Relaxed point defects in NaSiP (P63mc)

Each is one defect in a periodic cell, named by the atoms that it adds and removes. Nearby atoms may have rearranged, and its site needn't be the most stable one. Unless it was free, the lattice is the bulk crystal's, which may come from another functional.

One Si vacancy (Na18P18Si17, charge +2), relaxed in r2SCAN+rVV10:
53
Lattice="10.5848 0 0 5.2924 9.1667 0 0 0 11.323" pbc="T T T"
Na 7.043 2.057 0.049
Na 12.373 5.072 0.044
Na 10.6 8.169 0.045
Na 3.559 2.052 0.063
Na 10.557 2.086 0.081
Na 5.293 5.066 0.051
Na 8.793 5.061 0.063
Na 7.086 8.111 0.079
Na 14.038 8.1 0.056
Si 10.601 6.096 2.315
Si 7.1 0.041 2.408
Si 5.338 3.083 2.399
Si 3.574 6.133 2.412
Si 8.847 3.014 2.492
Si 12.314 3.002 2.466
Si 7.035 6.148 2.536
Si 8.794 9.158 2.453
P 8.854 5.098 3.426
P 12.342 5.099 3.434
P 10.61 8.115 3.422
P 6.999 8.209 3.356
P 3.558 2.048 3.455
P 10.593 2.006 3.456
P 14.069 8.13 3.454
P 7.057 2.042 3.556
P 5.284 5.096 3.563
Na 1.751 1.019 5.659
Na 5.316 1.022 5.715
Na 8.854 0.992 5.661
Na 3.533 4.089 5.72
Na 7.052 4.067 5.728
Na 10.583 4.076 5.679
Na 8.807 7.134 5.656
Na 12.322 7.113 5.729
Na 5.283 7.171 5.66
Si 3.538 0 8.088
Si 8.822 3.026 8.086
Si 1.775 3.065 8.085
Si 5.285 3.061 8.05
Si 3.532 6.118 8.081
Si 7.044 6.127 8.089
Si 10.584 6.12 8.076
Si 5.287 9.157 8.061
Si 12.366 9.163 8.087
P 1.755 1.014 9.137
P 7.057 4.073 9.14
P 10.577 4.067 9.139
P 5.296 1.027 9.156
P 8.836 1 9.191
P 3.531 4.074 9.17
P 5.286 7.141 9.187
P 8.811 7.128 9.158
P 12.345 7.126 9.172

One Si vacancy (Na18P18Si17, charge -2), loosely relaxed in r2SCAN+rVV10:
53
Lattice="10.5848 0 0 5.2924 9.1667 0 0 0 11.323" pbc="T T T"
Na 3.534 2.039 0.133
Na 7.066 2.041 0.137
Na 5.305 5.102 0.145
Na 8.805 5.09 0.147
Na 12.351 5.082 0.129
Na 10.582 8.147 0.124
Na 10.579 2.109 0.155
Na 7.108 8.12 0.174
Na 14.05 8.11 0.176
Si 8.901 3.04 2.443
Si 12.29 3.04 2.416
Si 5.311 3.07 2.396
Si 7.09 6.186 2.448
Si 14.09 6.163 2.445
Si 8.789 9.12 2.417
Si 12.384 9.121 2.438
Si 10.583 6.102 2.463
P 10.606 1.941 3.392
P 3.535 2.041 3.444
P 7.007 8.209 3.404
P 14.13 8.162 3.446
P 7.076 2.038 3.467
P 5.302 5.116 3.473
P 8.803 5.076 3.51
P 12.375 5.055 3.496
P 10.576 8.187 3.491
Na 1.735 1.001 5.568
Na 8.867 0.995 5.572
Na 10.585 4.008 5.564
Na 5.297 7.19 5.573
Na 8.769 7.159 5.567
Na 12.389 7.151 5.579
Na 5.299 1.027 5.663
Na 3.54 4.076 5.664
Na 7.06 4.08 5.666
Si 10.589 6.112 8.017
Si 3.512 0.007 8.065
Si 7.065 0.005 8.071
Si 1.764 3.037 8.069
Si 8.816 3.045 8.066
Si 5.288 3.051 8.074
Si 3.541 6.111 8.076
Si 7.04 6.111 8.071
Si 5.29 9.161 8.067
P 10.576 4.085 9.149
P 8.824 7.118 9.147
P 1.743 1.003 9.199
P 5.285 1.012 9.177
P 8.831 1.01 9.196
P 3.521 4.067 9.182
P 7.049 4.067 9.18
P 5.288 7.142 9.207
P 12.339 7.122 9.159

One Si vacancy (Na18P18Si17, charge +1, atomic moments summing to 0.4 μB), relaxed in r2SCAN+rVV10:
53
Lattice="10.5848 0 0 5.2924 9.1667 0 0 0 11.323" pbc="T T T"
Na 7.043 2.058 0.05
Na 14.019 8.093 0.049
Na 10.578 8.168 0.049
Na 3.555 2.049 0.062
Na 10.579 2.1 0.073
Na 5.297 5.069 0.052
Na 8.81 5.067 0.067
Na 12.359 5.068 0.05
Na 7.111 8.113 0.081
Si 10.596 6.107 2.335
Si 7.088 0.031 2.397
Si 1.75 3.004 2.425
Si 5.319 3.077 2.406
Si 3.566 6.13 2.413
Si 8.795 9.166 2.424
Si 8.852 3.031 2.461
Si 7.052 6.147 2.484
P 8.849 5.102 3.448
P 12.34 5.086 3.444
P 7.032 8.186 3.398
P 3.552 2.044 3.485
P 7.063 2.043 3.532
P 10.597 2.031 3.457
P 5.297 5.103 3.545
P 10.602 8.128 3.453
P 14.044 8.122 3.484
Na 1.757 1.023 5.658
Na 5.309 1.016 5.711
Na 8.851 1 5.662
Na 3.533 4.078 5.717
Na 7.06 4.07 5.725
Na 10.576 4.076 5.681
Na 8.808 7.128 5.667
Na 12.317 7.1 5.731
Na 5.291 7.171 5.66
Si 3.529 0 8.071
Si 8.829 3.04 8.077
Si 1.764 3.056 8.074
Si 5.291 3.053 8.061
Si 3.531 6.117 8.08
Si 7.048 6.124 8.081
Si 10.578 6.108 8.068
Si 5.293 9.165 8.065
Si 12.359 9.164 8.081
P 1.757 1.012 9.162
P 5.29 1.019 9.164
P 8.832 1.007 9.184
P 3.527 4.07 9.165
P 7.059 4.073 9.151
P 10.581 4.071 9.161
P 5.287 7.143 9.185
P 8.815 7.129 9.162
P 12.338 7.122 9.167

One Si vacancy (Na18P18Si17, charge -1, atomic moments summing to 0.5 μB), loosely relaxed in r2SCAN+rVV10:
53
Lattice="10.5848 0 0 5.2924 9.1667 0 0 0 11.323" pbc="T T T"
Na 3.544 2.053 0.104
Na 7.068 2.066 0.105
Na 10.585 2.109 0.131
Na 5.322 5.089 0.106
Na 8.813 5.081 0.111
Na 12.348 5.062 0.096
Na 7.123 8.109 0.127
Na 14.023 8.094 0.099
Na 10.561 8.159 0.095
Si 7.095 0.01 2.411
Si 12.306 3.03 2.397
Si 5.308 3.066 2.401
Si 8.894 3.063 2.431
Si 3.546 6.132 2.423
Si 10.59 6.107 2.418
Si 7.1 6.16 2.437
Si 8.769 9.148 2.403
P 10.599 1.96 3.398
P 7.016 8.182 3.43
P 3.531 2.043 3.458
P 7.082 2.057 3.486
P 5.318 5.107 3.493
P 8.83 5.095 3.508
P 12.366 5.074 3.483
P 14.052 8.115 3.518
P 10.585 8.172 3.474
Na 1.742 1.009 5.597
Na 8.87 1.018 5.613
Na 10.582 4.01 5.605
Na 5.304 7.172 5.626
Na 8.773 7.152 5.615
Na 5.297 1.031 5.673
Na 3.539 4.071 5.68
Na 7.071 4.085 5.692
Na 12.312 7.107 5.68
Si 10.58 6.105 8.042
Si 0.002 0 8.066
Si 3.518 0.006 8.065
Si 7.065 0.001 8.072
Si 1.765 3.043 8.067
Si 8.823 3.046 8.068
Si 5.293 3.054 8.065
Si 3.534 6.116 8.077
Si 7.044 6.115 8.074
P 1.749 1.008 9.191
P 5.289 1.018 9.171
P 8.831 1.01 9.189
P 3.527 4.071 9.172
P 7.054 4.07 9.171
P 10.58 4.076 9.159
P 5.287 7.145 9.197
P 8.82 7.124 9.157
P 12.335 7.122 9.166

One P vacancy (Na18P17Si18, charge -1), loosely relaxed in r2SCAN+rVV10:
53
Lattice="10.5848 0 0 5.2924 9.1667 0 0 0 11.323" pbc="T T T"
Na 5.277 5.097 0.056
Na 8.836 5.12 0.1
Na 7.082 8.156 0.068
Na 10.63 8.178 0.104
Na 3.44 2.05 0.226
Na 7.084 2.069 0.152
Na 12.298 5.022 0.184
Na 14.171 8.125 0.15
Si 7.039 6.146 2.329
Si 3.608 0.016 2.447
Si 0.168 0.187 2.388
Si 9.118 3.124 2.423
Si 10.626 6.176 2.433
Si 7.14 0.042 2.458
Si 11.632 2.721 2.53
Si 5.304 3.066 2.47
Si 3.519 6.078 2.451
P 8.813 5.162 3.404
P 7.101 8.151 3.427
P 3.449 2.035 3.525
P 7.23 2.09 3.523
P 12.28 4.979 3.496
P 5.317 5.121 3.508
P 10.663 8.192 3.55
P 14.225 8.207 3.495
Na 1.79 0.992 5.618
Na 5.297 1.058 5.644
Na 10.535 4.112 5.605
Na 12.384 7.083 5.628
Na 8.771 0.954 5.703
Na 3.504 4.062 5.661
Na 7.066 4.104 5.666
Na 5.329 7.125 5.67
Na 8.851 7.154 5.657
Si 0.005 0.004 8.034
Si 12.329 3.044 8.037
Si 8.821 3.05 8.038
Si 7.074 6.109 8.04
Si 10.588 6.117 8.047
Si 14.1 6.095 8.044
Si 5.283 3.048 8.055
Si 12.323 9.147 8.054
Si 8.827 9.165 8.054
P 1.759 1.011 9.148
P 8.808 1.003 9.128
P 7.054 4.069 9.143
P 10.573 4.073 9.14
P 5.288 7.122 9.121
P 5.284 1.02 9.176
P 3.504 4.057 9.157
P 8.822 7.127 9.16
P 12.349 7.114 9.17
Na 10.514 1.989 11.263

One P vacancy (Na18P17Si18, charge -3), loosely relaxed in r2SCAN+rVV10:
53
Lattice="10.5848 0 0 5.2924 9.1667 0 0 0 11.323" pbc="T T T"
Na 10.481 1.988 0.008
Na 7.001 2.08 0.116
Na 8.849 5.114 0.086
Na 14.13 8.091 0.116
Na 7.084 8.168 0.103
Na 5.315 5.104 0.169
Na 10.601 8.168 0.171
Na 12.314 5.004 0.283
Na 3.356 2.093 0.373
Si 8.901 3.081 2.247
Si 0.043 0.071 2.276
Si 7.103 0.013 2.443
Si 7.122 6.162 2.375
Si 3.578 0.094 2.502
Si 5.279 3.022 2.5
Si 10.7 6.086 2.476
Si 14.077 6.111 2.474
Si 11.009 2.306 2.945
P 7.168 2.104 3.436
P 8.863 5.078 3.418
P 7.056 8.205 3.434
P 5.348 5.134 3.461
P 10.616 8.142 3.494
P 14.209 8.183 3.46
P 12.395 5.092 3.563
P 3.649 2.017 3.654
Na 9.021 1.124 5.435
Na 1.802 1.101 5.547
Na 10.65 4.095 5.544
Na 5.402 1.023 5.626
Na 3.538 4.075 5.605
Na 7.099 4.093 5.619
Na 12.409 7.143 5.598
Na 5.333 7.158 5.638
Na 8.855 7.166 5.599
Si 0.026 0.015 8.019
Si 3.539 0.004 8.046
Si 7.069 0.002 8.008
Si 1.794 3.069 8.029
Si 8.83 3.064 8.014
Si 7.083 6.123 8.036
Si 10.591 6.131 8.038
Si 5.286 3.074 8.053
Si 3.542 6.093 8.052
P 5.308 1.02 9.15
P 8.822 1.018 9.111
P 7.064 4.086 9.141
P 10.601 4.076 9.13
P 5.308 7.133 9.134
P 12.359 7.141 9.15
P 1.774 1.039 9.154
P 3.527 4.071 9.202
P 8.83 7.136 9.172

One P vacancy (Na18P17Si18, charge -2, atomic moments summing to 0.4 μB), loosely relaxed in r2SCAN+rVV10:
53
Lattice="10.5848 0 0 5.2924 9.1667 0 0 0 11.323" pbc="T T T"
Na 10.495 1.995 0.076
Na 7.054 2.088 0.106
Na 5.321 5.109 0.123
Na 8.833 5.149 0.077
Na 14.159 8.121 0.11
Na 7.094 8.159 0.088
Na 10.612 8.168 0.124
Na 3.569 2.016 0.185
Na 12.35 5.155 0.156
Si 0.086 0.04 2.341
Si 8.894 3.132 2.316
Si 7.112 0.023 2.418
Si 5.273 3.033 2.427
Si 10.682 6.124 2.439
Si 14.077 6.089 2.413
Si 7.105 6.155 2.371
Si 3.6 0.068 2.452
Si 10.764 2.167 3.347
P 7.139 2.103 3.435
P 12.368 5.017 3.437
P 5.327 5.12 3.44
P 8.856 5.133 3.442
P 14.197 8.16 3.44
P 3.541 2.062 3.485
P 7.104 8.177 3.454
P 10.637 8.163 3.491
Na 1.823 1.063 5.613
Na 5.326 1.059 5.58
Na 8.917 1.056 5.57
Na 3.524 4.067 5.582
Na 7.105 4.101 5.631
Na 10.646 4.104 5.621
Na 12.403 7.089 5.558
Na 5.337 7.156 5.641
Na 8.873 7.162 5.638
Si 7.08 0.011 8.008
Si 1.796 3.072 8.047
Si 5.3 3.079 8.047
Si 8.842 3.075 8.048
Si 7.082 6.124 8.041
Si 10.607 6.126 8.049
Si 0.033 0.013 8.05
Si 3.544 0.017 8.054
Si 3.55 6.106 8.051
P 5.32 1.027 9.139
P 8.831 1.024 9.135
P 12.367 7.152 9.142
P 1.783 1.047 9.177
P 3.536 4.076 9.188
P 7.068 4.091 9.154
P 10.616 4.083 9.165
P 5.312 7.134 9.151
P 8.838 7.142 9.159

One interstitial Si atom (Na18P18Si19, charge +2), loosely relaxed in r2SCAN+rVV10:
55
Lattice="10.5848 0 0 5.2924 9.1667 0 0 0 11.323" pbc="T T T"
Na 6.95 2.012 0.002
Na 5.215 5.132 0.005
Na 12.312 5.106 0.011
Na 14.087 8.123 0.004
Si 3.907 0.248 1.982
Si 7.115 8.265 2.09
Si 12.297 3.046 2.306
Si 5.237 3.098 2.324
Si 10.515 6.145 2.305
Si 12.287 9.158 2.327
Si 8.704 3.023 2.362
Si 14.116 6.156 2.386
Si 6.972 6.202 3.151
Si 15.853 9.13 3.19
P 3.479 2.033 3.37
P 12.305 5.114 3.366
P 10.5 8.169 3.398
P 6.96 2.025 3.46
P 8.856 5.05 3.543
P 10.526 2.176 3.566
P 5.171 5.035 3.601
P 13.947 8.137 3.604
P 6.901 8.108 4.377
Na 5.233 1.02 5.666
Na 3.445 4.068 5.72
Na 12.274 7.115 5.731
Na 8.721 1.076 5.771
Na 1.791 1.238 5.839
Na 7.013 4.017 5.765
Na 10.564 4.108 5.779
Na 8.981 7.084 5.845
Na 5.002 6.994 5.895
Si 3.542 0.04 8.011
Si 10.523 0.056 8.002
Si 7.049 6.079 7.997
Si 10.63 6.095 8.05
Si 7.044 0.019 8.055
Si 5.27 3.081 8.063
Si 8.777 3.065 8.1
Si 12.333 3.133 8.056
Si 14.053 6.098 8.066
P 8.835 7.118 9.04
P 5.281 1.039 9.136
P 1.733 1.067 9.055
P 5.269 7.146 9.054
P 8.799 1.018 9.189
P 3.505 4.1 9.172
P 7.015 4.109 9.187
P 10.558 4.087 9.163
P 12.341 7.144 9.16
Na 7.115 8.172 10.75
Na 3.51 2.138 11.184
Na 10.64 8.132 11.169
Na 10.567 2.08 11.321
Na 8.842 5.069 11.318

One interstitial Si atom (Na18P18Si19, charge +4), relaxed in r2SCAN+rVV10:
55
Lattice="10.5848 0 0 5.2924 9.1667 0 0 0 11.323" pbc="T T T"
Na 7.056 2.011 0.016
Na 5.273 5.099 0.017
Na 8.801 5.092 0.048
Si 1.778 1.032 1.242
Si 7.05 0.084 2.242
Si 3.606 6.063 2.255
Si 10.521 6.052 2.279
Si 5.28 3.044 2.47
Si 8.861 3.029 2.481
Si 7.061 6.147 2.472
Si 0.164 0.104 2.831
Si 3.39 0.09 2.839
Si 1.783 2.876 2.854
P 12.362 5.104 3.333
P 10.596 8.139 3.31
P 14.126 8.16 3.283
P 7.067 2.005 3.496
P 5.285 5.117 3.503
P 8.837 5.1 3.521
P 3.647 2.089 3.854
P 10.503 2.102 3.878
P 7.066 8.041 3.86
Na 12.356 7.15 5.642
Na 7.037 4.063 5.7
Na 5.384 0.995 5.838
Na 8.736 1.004 5.82
Na 3.561 4.162 5.824
Na 10.537 4.168 5.838
Na 5.235 7.064 5.834
Na 8.875 7.06 5.824
Na 1.776 1.018 5.942
Si 10.626 6.172 8.046
Si 5.31 3.075 8.084
Si 8.756 3.081 8.059
Si 7.063 6.047 8.097
Si 14.059 6.134 8.058
Si 8.858 9.126 8.146
Si 12.37 9.118 8.068
Si 15.84 9.153 8.134
Si 12.341 3.098 8.173
P 1.761 1.021 9.078
P 5.327 1.006 9.136
P 10.541 4.13 9.107
P 5.266 7.098 9.131
P 8.794 1.026 9.154
P 3.529 4.109 9.16
P 7.038 4.054 9.248
P 8.836 7.082 9.165
P 12.344 7.132 9.207
Na 3.88 2.225 11.172
Na 10.258 2.243 11.157
Na 7.029 7.779 11.167
Na 12.334 5.102 11.316
Na 10.587 8.124 11.322
Na 14.089 8.144 11.315

One interstitial Si atom (Na18P18Si19, charge -2), loosely relaxed in r2SCAN+rVV10:
55
Lattice="10.5848 0 0 5.2924 9.1667 0 0 0 11.323" pbc="T T T"
Na 12.521 4.956 0.085
Na 5.363 5.105 0.134
Na 7.257 8.313 0.122
Na 7.146 1.947 0.17
Na 8.978 5.053 0.233
Na 10.749 8.082 0.162
Na 14.244 8.169 0.293
Si 2.139 2.02 1.559
Si 0.287 0.368 2.253
Si 11.232 3.578 2.282
Si 5.243 2.972 2.397
Si 7.002 6.157 2.397
Si 8.67 3.048 2.495
Si 14.057 6.128 2.473
Si 10.59 6.171 2.509
Si 9.017 9.099 2.462
Si 12.386 9.121 2.636
P 3.46 2.025 3.392
P 7.097 8.223 3.409
P 5.267 5.062 3.458
P 8.743 5.147 3.498
P 6.905 2.035 3.634
P 12.335 5.085 3.572
P 14.144 8.083 3.631
P 10.282 2.057 3.719
P 10.651 8.158 3.739
Na 1.72 1.03 5.598
Na 3.554 4.054 5.618
Na 5.335 7.115 5.621
Na 8.691 0.907 5.719
Na 5.229 1.003 5.712
Na 7.082 4.062 5.664
Na 10.577 4.102 5.695
Na 8.811 7.127 5.668
Na 12.391 7.074 5.693
Si 1.816 3.021 8.01
Si 5.362 3.031 8.011
Si 8.846 3.026 8.043
Si 3.599 6.098 8.031
Si 10.63 6.085 8.045
Si 5.346 9.109 8.015
Si 8.853 9.1 7.998
Si 12.432 9.068 8.012
Si 7.094 6.07 8.085
P 5.377 0.934 9.042
P 1.816 0.973 9.095
P 8.861 0.961 9.124
P 3.588 4.048 9.095
P 10.63 4.041 9.125
P 7.097 4.023 9.188
P 5.333 7.108 9.188
P 8.868 7.093 9.166
P 12.404 7.068 9.168
Na 4.022 2.04 11.042
Na 10.514 2.036 11.156

One interstitial Si atom (Na18P18Si19, charge +1, atomic moments summing to 0.4 μB), relaxed in r2SCAN+rVV10:
55
Lattice="10.5848 0 0 5.2924 9.1667 0 0 0 11.323" pbc="T T T"
Na 5.176 5.091 0.037
Na 14.02 8.116 0.032
Na 6.894 1.979 0.088
Na 10.543 2.049 0.061
Na 8.79 5.107 0.07
Na 12.313 5.104 0.058
Si 7.455 8.394 1.951
Si 4.224 0.412 2.143
Si 1.754 3.039 2.349
Si 5.233 3.116 2.362
Si 8.756 3.052 2.381
Si 10.541 6.159 2.365
Si 14.134 6.162 2.411
Si 12.344 9.12 2.368
Si 5.307 9.127 2.834
Si 7.024 6.229 2.937
P 6.997 2.03 3.44
P 12.334 5.112 3.397
P 3.507 2.108 3.501
P 10.559 2.127 3.542
P 10.623 8.141 3.522
P 5.242 5.082 3.591
P 8.864 5.071 3.566
P 14.043 8.153 3.606
P 6.916 8.152 4.14
Na 5.253 1.028 5.692
Na 8.758 1.053 5.714
Na 7.025 4.033 5.726
Na 3.462 4.086 5.714
Na 10.573 4.105 5.746
Na 12.292 7.119 5.723
Na 1.747 1.181 5.82
Na 5.083 7.035 5.845
Na 8.891 7.109 5.815
Si 3.498 0.017 8.026
Si 10.484 0.043 8.002
Si 7.01 6.06 8.01
Si 13.985 6.074 8.023
Si 7.013 0.009 8.062
Si 5.246 3.065 8.066
Si 8.753 3.055 8.108
Si 12.285 3.116 8.057
Si 10.554 6.091 8.063
P 5.184 7.107 9.014
P 5.242 1.021 9.148
P 1.694 1.051 9.071
P 8.769 7.116 9.093
P 8.765 1.006 9.199
P 3.467 4.082 9.159
P 6.984 4.088 9.203
P 10.523 4.079 9.19
P 12.291 7.128 9.158
Na 6.853 8.109 10.746
Na 3.453 2.09 11.224
Na 10.568 8.105 11.227

One interstitial Si atom (Na18P18Si19, charge +3, atomic moments summing to 0.4 μB), relaxed in r2SCAN+rVV10:
55
Lattice="10.5848 0 0 5.2924 9.1667 0 0 0 11.323" pbc="T T T"
Na 7.058 2.012 0.002
Na 5.271 5.102 0.008
Na 8.823 5.094 0.025
Na 10.582 8.135 0.001
Si 1.787 1.025 1.319
Si 7.052 0.082 2.255
Si 3.599 6.067 2.259
Si 10.523 6.069 2.283
Si 5.266 3.037 2.447
Si 8.873 3.022 2.457
Si 7.057 6.165 2.456
Si 0.186 0.112 2.883
Si 3.367 0.108 2.903
Si 1.778 2.855 2.898
P 12.357 5.103 3.338
P 10.593 8.149 3.333
P 14.131 8.162 3.296
P 7.068 2.022 3.483
P 5.287 5.11 3.486
P 8.831 5.099 3.498
P 3.665 2.117 3.901
P 10.476 2.116 3.915
P 7.064 8.012 3.912
Na 7.04 4.064 5.708
Na 12.353 7.14 5.663
Na 5.386 0.993 5.838
Na 8.728 0.995 5.828
Na 3.554 4.175 5.832
Na 10.547 4.171 5.837
Na 5.229 7.063 5.835
Na 8.881 7.054 5.835
Na 1.771 1.023 5.922
Si 5.316 3.075 8.088
Si 8.766 3.083 8.075
Si 12.343 3.105 8.084
Si 7.056 6.054 8.091
Si 10.617 6.14 8.062
Si 14.072 6.133 8.071
Si 8.858 9.133 8.075
Si 12.358 9.122 8.072
Si 15.842 9.149 8.065
P 1.762 1.02 9.026
P 5.312 1.001 9.138
P 8.804 1.01 9.14
P 10.562 4.103 9.13
P 5.268 7.119 9.137
P 8.831 7.105 9.147
P 3.521 4.1 9.152
P 12.34 7.127 9.202
P 7.042 4.063 9.253
Na 3.811 2.19 11.144
Na 10.321 2.18 11.138
Na 7.038 7.843 11.139
Na 12.336 5.094 11.321
Na 14.087 8.139 11.316

One interstitial Si atom (Na18P18Si19, charge -1, atomic moments summing to 0.4 μB), loosely relaxed in r2SCAN+rVV10:
55
Lattice="10.5848 0 0 5.2924 9.1667 0 0 0 11.323" pbc="T T T"
Na 12.478 5.014 0.018
Na 7.129 1.967 0.114
Na 5.367 5.109 0.102
Na 10.692 8.096 0.112
Na 8.969 5.065 0.209
Na 14.161 8.122 0.162
Na 7.214 8.319 0.152
Si 2.17 2.029 1.629
Si 11.257 3.62 2.275
Si 0.097 0.156 2.409
Si 5.233 2.971 2.378
Si 7.017 6.145 2.399
Si 14.075 6.095 2.415
Si 8.688 3.052 2.471
Si 10.597 6.187 2.497
Si 9.023 9.085 2.493
Si 12.362 9.152 2.551
P 3.485 2.015 3.448
P 5.268 5.058 3.447
P 8.761 5.135 3.493
P 14.186 8.124 3.522
P 7.114 8.183 3.484
P 6.913 2.037 3.595
P 12.352 5.128 3.583
P 10.332 2.069 3.685
P 10.691 8.157 3.74
Na 1.742 1.021 5.65
Na 5.265 1.003 5.727
Na 8.721 0.956 5.722
Na 3.559 4.055 5.65
Na 7.086 4.065 5.669
Na 10.585 4.102 5.715
Na 5.35 7.108 5.653
Na 8.84 7.114 5.696
Na 12.422 7.095 5.719
Si 1.81 3.028 8.018
Si 5.364 3.037 8.02
Si 3.599 6.103 8.035
Si 5.348 9.122 8.022
Si 8.857 9.103 8.005
Si 12.441 9.082 8.007
Si 8.847 3.032 8.059
Si 7.096 6.071 8.092
Si 10.622 6.082 8.054
P 5.383 0.938 9.039
P 1.819 0.981 9.105
P 8.866 0.965 9.129
P 10.63 4.039 9.142
P 3.584 4.054 9.101
P 7.096 4.029 9.196
P 5.334 7.118 9.183
P 8.865 7.099 9.175
P 12.4 7.079 9.152
Na 3.97 2.009 11.009
Na 10.503 1.988 11.213

One interstitial P atom (Na18P19Si18, charge +1), loosely relaxed in r2SCAN+rVV10:
55
Lattice="10.5848 0 0 5.2924 9.1667 0 0 0 11.323" pbc="T T T"
Na 5.175 4.963 0.043
Na 12.353 5.151 0.007
Na 14.219 8.183 0.02
Na 8.95 4.945 0.051
P 1.625 0.342 1.108
Si 7.045 0.103 2.23
Si 5.266 3.024 2.387
Si 8.825 3.013 2.428
Si 3.552 6.106 2.36
Si 10.573 6.074 2.353
Si 12.306 3.218 2.463
Si 7.066 6.098 2.512
Si 3.179 0.083 2.745
Si 0.256 0.076 2.856
P 10.474 8.235 3.218
P 14.149 8.219 3.316
P 7.035 2.021 3.49
P 5.268 5.056 3.508
P 8.86 5.06 3.538
P 3.477 2.158 3.583
P 12.357 5.295 3.575
P 10.589 2.178 3.679
P 7.063 7.963 3.975
Na 5.294 1.066 5.704
Na 8.798 1.08 5.742
Na 3.506 4.144 5.743
Na 7.063 4.095 5.712
Na 12.366 7.24 5.71
Na 1.769 1.069 5.82
Na 10.626 4.154 5.77
Na 5.191 7.07 5.825
Na 8.948 7.071 5.808
Si 3.581 0.023 7.996
Si 10.566 0.027 8.011
Si 1.787 3.096 7.981
Si 7.076 6.091 8.033
Si 10.655 6.14 8.033
Si 14.09 6.133 8.049
Si 7.068 0.042 8.086
Si 5.324 3.09 8.082
Si 8.809 3.096 8.071
P 1.785 1.039 9.012
P 3.52 4.097 9.125
P 10.616 4.1 9.102
P 5.282 7.143 9.09
P 8.871 7.137 9.073
P 5.286 1.043 9.168
P 8.845 1.047 9.166
P 7.066 4.116 9.214
P 12.366 7.169 9.173
Na 7.097 7.311 11.093
Na 10.609 2.198 11.245
Na 3.427 2.133 11.266
Na 7.048 2.056 11.302
Na 10.562 8.147 11.314

One interstitial P atom (Na18P19Si18, charge +3), relaxed in r2SCAN+rVV10:
55
Lattice="10.5848 0 0 5.2924 9.1667 0 0 0 11.323" pbc="T T T"
Na 5.256 5.155 0.014
Na 10.581 8.025 0.048
Na 6.987 8.151 0.02
Na 3.519 2.03 0.121
Na 7.17 2.099 0.085
Na 10.512 2.067 0.052
Na 12.262 5.122 0.097
Si 8.829 3.127 2.341
Si 10.448 6.122 2.308
Si 12.354 9.149 2.325
Si 10.543 0.014 2.388
Si 5.341 3.136 2.355
Si 6.992 6.111 2.407
Si 14.113 6.198 2.357
Si 8.8 9.057 2.378
Si 12.3 3.074 2.522
P 3.552 2.017 3.205
P 12.286 5.173 3.336
P 7.084 2.062 3.384
P 10.592 8.11 3.428
P 10.539 2.06 3.487
P 5.224 5.111 3.511
P 8.761 5.123 3.498
P 7.015 8.161 3.492
P 14.077 8.199 3.522
Na 6.147 0.547 5.437
Na 1.661 1.106 5.627
Na 3.341 4.168 5.595
Na 9.029 1.043 5.747
Na 6.964 4.009 5.66
Na 10.478 4.117 5.666
Na 12.435 6.953 5.725
Na 5.273 7.145 5.659
Na 8.841 7.189 5.658
P 4.176 1.741 6.634
Si 6.98 6.164 7.856
Si 8.803 3.011 7.995
Si 10.65 6.089 8
Si 12.223 3.154 8.145
Si 3.567 6.09 8.101
Si 5.331 9.156 8.069
Si 12.391 9.119 8.153
Si 3.607 0.297 8.343
Si 5.086 2.881 8.392
P 8.812 7.239 8.839
P 6.96 4.066 8.911
P 5.337 7.116 9.146
P 8.864 1.015 9.16
P 1.703 1.107 9.231
P 10.409 4.145 9.208
P 12.366 7.064 9.203
P 3.409 4.108 9.303
P 5.433 0.946 9.509
Na 8.682 5.154 11.295
Na 14.107 8.167 11.319

One interstitial P atom (Na18P19Si18, charge -1), loosely relaxed in r2SCAN+rVV10:
55
Lattice="10.5848 0 0 5.2924 9.1667 0 0 0 11.323" pbc="T T T"
Na 10.568 2.049 0.043
Na 5.291 5.127 0.003
Na 7.089 8.119 0.041
Na 10.586 8.119 0.002
Na 14.089 8.12 0.045
Na 3.563 2.074 0.054
Na 7.012 2.066 0.052
Si 5.284 3.126 2.277
Si 8.812 3.092 2.282
Si 12.331 3.098 2.284
Si 7.083 6.119 2.318
Si 14.085 6.109 2.318
Si 5.303 9.135 2.345
Si 8.849 9.15 2.326
Si 12.327 9.162 2.33
Si 10.59 6.126 2.388
P 10.575 2.05 3.342
P 3.547 2.085 3.344
P 7.021 2.09 3.355
P 5.296 5.128 3.416
P 7.094 8.14 3.434
P 14.094 8.138 3.423
P 8.827 5.085 3.452
P 12.354 5.082 3.461
P 10.589 8.179 3.488
Na 2.361 1.041 5.547
Na 8.251 1.016 5.526
Na 5.3 1.036 5.74
Na 10.584 3.609 5.748
Na 3.554 4.126 5.683
Na 7.052 4.109 5.678
Na 5.296 7.129 5.653
Na 8.809 7.061 5.71
Na 12.357 7.064 5.707
P 10.601 0.557 6.348
Si 1.84 2.975 8.032
Si 8.745 2.99 8.04
Si 10.589 6.053 7.992
Si 5.295 3.043 8.12
Si 3.55 6.088 8.053
Si 7.045 6.067 8.067
Si 8.822 9.152 8.108
Si 12.341 9.16 8.095
Si 10.583 0.086 8.371
P 10.585 3.998 9.051
P 8.837 7.068 9.128
P 12.337 7.081 9.119
P 5.291 0.988 9.21
P 3.546 4.088 9.199
P 7.033 4.067 9.224
P 5.287 7.113 9.184
P 1.853 1.044 9.316
P 8.722 1.039 9.307
Na 8.826 5.067 11.307
Na 12.338 5.068 11.296
